Relaxed crystal structures

ScGeSb (P4/nmm), relaxed in r2SCAN:
{"group": "P4/nmm", "origin": 2, "cell": {"a": 3.801, "c": 8.902}, "sites": [["Ge", "2a", 0.75, 0.25, 0], ["Sc", "2c", 0.25, 0.25, 0.2451], ["Sb", "2c", 0.25, 0.25, 0.6023]]}

Zr2AlGe2Sb (Cmcm), relaxed in r2SCAN:
{"group": "Cmcm", "cell": {"a": 3.853, "b": 32.461, "c": 3.805}, "sites": [["Ge", "4c", 0, 0.0293, 0.25], ["Zr", "4c", 0, 0.4546, 0.25], ["Al", "4c", 0, 0.8848, 0.25], ["Ge", "4c", 0, 0.6162, 0.25], ["Zr", "4c", 0, 0.1839, 0.25], ["Sb", "4c", 0, 0.2817, 0.25]]}

Zr3Ga2Ge3Te (Pmmn), relaxed in r2SCAN:
{"group": "Pmmn", "origin": 2, "cell": {"a": 3.835, "b": 3.804, "c": 23.987}, "sites": [["Ga", "2b", 0.25, 0.75, 0], ["Zr", "2a", 0.25, 0.25, 0.095], ["Ge", "2a", 0.25, 0.25, 0.8868], ["Ge", "2b", 0.25, 0.75, 0.8075], ["Zr", "2b", 0.25, 0.75, 0.2192], ["Ga", "2a", 0.25, 0.25, 0.3124], ["Ge", "2a", 0.25, 0.25, 0.6865], ["Zr", "2b", 0.25, 0.75, 0.5955], ["Te", "2b", 0.25, 0.75, 0.4517]]}

Zr8Ga3Ge11AsTe (Amm2), relaxed in r2SCAN:
{"group": "Amm2", "cell": {"a": 3.781, "b": 3.807, "c": 62.431}, "sites": [["Ga", "2b", 0.5, 0, 0], ["Ga", "2a", 0, 0, 0.5002], ["Zr", "2a", 0, 0, 0.0365], ["Ge", "2b", 0.5, 0, 0.544], ["Ge", "2a", 0, 0, 0.5743], ["Zr", "2b", 0.5, 0, 0.0851], ["Ga", "2a", 0, 0, 0.1206], ["Ge", "2b", 0.5, 0, 0.6208], ["Zr", "2a", 0, 0, 0.6567], ["Ge", "2b", 0.5, 0, 0.166], ["Ge", "2a", 0, 0, 0.1949], ["Zr", "2b", 0.5, 0, 0.7072], ["Ge", "2b", 0.5, 0, 0.2423], ["Ge", "2a", 0, 0, 0.7424], ["Zr", "2a", 0, 0, 0.2768], ["Te", "2b", 0.5, 0, 0.7956], ["Zr", "2b", 0.5, 0, 0.4633], ["Ge", "2a", 0, 0, 0.9569], ["Ge", "2b", 0.5, 0, 0.9268], ["Zr", "2a", 0, 0, 0.4143], ["Ge", "2b", 0.5, 0, 0.3793], ["Ge", "2a", 0, 0, 0.879], ["Zr", "2b", 0.5, 0, 0.8439], ["As", "2a", 0, 0, 0.3297]]}

Zr8Ga3Ge11BiTe (Amm2), relaxed in r2SCAN:
{"group": "Amm2", "cell": {"a": 3.805, "b": 3.841, "c": 62.791}, "sites": [["Ga", "2b", 0.5, 0, -0.0002], ["Ga", "2a", 0, 0, 0.5], ["Zr", "2a", 0, 0, 0.036], ["Ge", "2b", 0.5, 0, 0.5432], ["Ge", "2a", 0, 0, 0.5733], ["Zr", "2b", 0.5, 0, 0.0839], ["Ga", "2a", 0, 0, 0.119], ["Ge", "2b", 0.5, 0, 0.6191], ["Zr", "2a", 0, 0, 0.6547], ["Ge", "2b", 0.5, 0, 0.1637], ["Ge", "2a", 0, 0, 0.1925], ["Zr", "2b", 0.5, 0, 0.7045], ["Ge", "2b", 0.5, 0, 0.2393], ["Ge", "2a", 0, 0, 0.7394], ["Zr", "2a", 0, 0, 0.2733], ["Te", "2b", 0.5, 0, 0.7925], ["Zr", "2b", 0.5, 0, 0.4634], ["Ge", "2a", 0, 0, 0.9572], ["Ge", "2b", 0.5, 0, 0.9272], ["Zr", "2a", 0, 0, 0.415], ["Ge", "2b", 0.5, 0, 0.3801], ["Ge", "2a", 0, 0, 0.8799], ["Zr", "2b", 0.5, 0, 0.8458], ["Bi", "2a", 0, 0, 0.3267]]}

Hf8Ga3Ge11BiTe (Amm2), relaxed in r2SCAN:
{"group": "Amm2", "cell": {"a": 3.775, "b": 3.808, "c": 62.197}, "sites": [["Ge", "2b", 0.5, 0, 0], ["Ga", "2a", 0, 0, 0.4999], ["Hf", "2a", 0, 0, 0.0353], ["Ge", "2b", 0.5, 0, 0.5445], ["Ge", "2a", 0, 0, 0.5743], ["Hf", "2b", 0.5, 0, 0.084], ["Ga", "2a", 0, 0, 0.1192], ["Ge", "2b", 0.5, 0, 0.6193], ["Hf", "2a", 0, 0, 0.6546], ["Ge", "2b", 0.5, 0, 0.1636], ["Ge", "2a", 0, 0, 0.1929], ["Hf", "2b", 0.5, 0, 0.7047], ["Ge", "2b", 0.5, 0, 0.2393], ["Ge", "2a", 0, 0, 0.7395], ["Hf", "2a", 0, 0, 0.2731], ["Te", "2b", 0.5, 0, 0.7927], ["Hf", "2b", 0.5, 0, 0.4647], ["Ge", "2a", 0, 0, 0.9549], ["Ge", "2b", 0.5, 0, 0.9249], ["Hf", "2a", 0, 0, 0.4162], ["Ge", "2b", 0.5, 0, 0.3803], ["Ga", "2a", 0, 0, 0.8805], ["Hf", "2b", 0.5, 0, 0.846], ["Bi", "2a", 0, 0, 0.3276]]}

Zr8Ga3Ge11BiTe (Amm2), relaxed in r2SCAN:
{"group": "Amm2", "cell": {"a": 3.784, "b": 3.814, "c": 130.856}, "sites": [["Bi", "2a", 0, 0, 0.0069], ["Te", "2b", 0.5, 0, 0.5314], ["Zr", "2a", 0, 0, 0.0415], ["Ge", "2b", 0.5, 0, 0.0579], ["Ge", "2a", 0, 0, 0.5578], ["Zr", "2b", 0.5, 0, 0.5747], ["Ge", "2a", 0, 0, 0.0803], ["Ge", "2b", 0.5, 0, 0.0941], ["Zr", "2a", 0, 0, 0.5986], ["Ge", "2a", 0, 0, 0.1157], ["Ga", "2b", 0.5, 0, 0.6156], ["Zr", "2b", 0.5, 0, 0.1326], ["Ge", "2a", 0, 0, 0.6376], ["Ge", "2b", 0.5, 0, 0.652], ["Zr", "2a", 0, 0, 0.1556], ["Ga", "2b", 0.5, 0, 0.1728], ["Ga", "2a", 0, 0, 0.6731], ["Zr", "2b", 0.5, 0, 0.6905], ["Ge", "2a", 0, 0, 0.1937], ["Ge", "2b", 0.5, 0, 0.2082], ["Zr", "2a", 0, 0, 0.7128], ["Zr", "2b", 0.5, 0, 0.2295], ["Ge", "2a", 0, 0, 0.734], ["Ge", "2b", 0.5, 0, 0.7479], ["Zr", "2a", 0, 0, 0.2527], ["Ga", "2b", 0.5, 0, 0.2697], ["Ge", "2a", 0, 0, 0.7699], ["Zr", "2b", 0.5, 0, 0.7868], ["Ge", "2a", 0, 0, 0.2916], ["Ge", "2b", 0.5, 0, 0.3056], ["Zr", "2a", 0, 0, 0.8103], ["Ge", "2a", 0, 0, 0.3274], ["Ga", "2b", 0.5, 0, 0.8273], ["Zr", "2b", 0.5, 0, 0.3444], ["Ge", "2a", 0, 0, 0.8491], ["Ge", "2b", 0.5, 0, 0.863], ["Zr", "2a", 0, 0, 0.368], ["Ga", "2b", 0.5, 0, 0.3849], ["Ge", "2a", 0, 0, 0.885], ["Zr", "2b", 0.5, 0, 0.902], ["Ge", "2a", 0, 0, 0.4066], ["Ge", "2b", 0.5, 0, 0.4203], ["Zr", "2a", 0, 0, 0.9262], ["Ge", "2a", 0, 0, 0.4429], ["Ge", "2b", 0.5, 0, 0.943], ["Zr", "2b", 0.5, 0, 0.4593], ["Te", "2a", 0, 0, 0.9694], ["Bi", "2b", 0.5, 0, 0.4939]]}
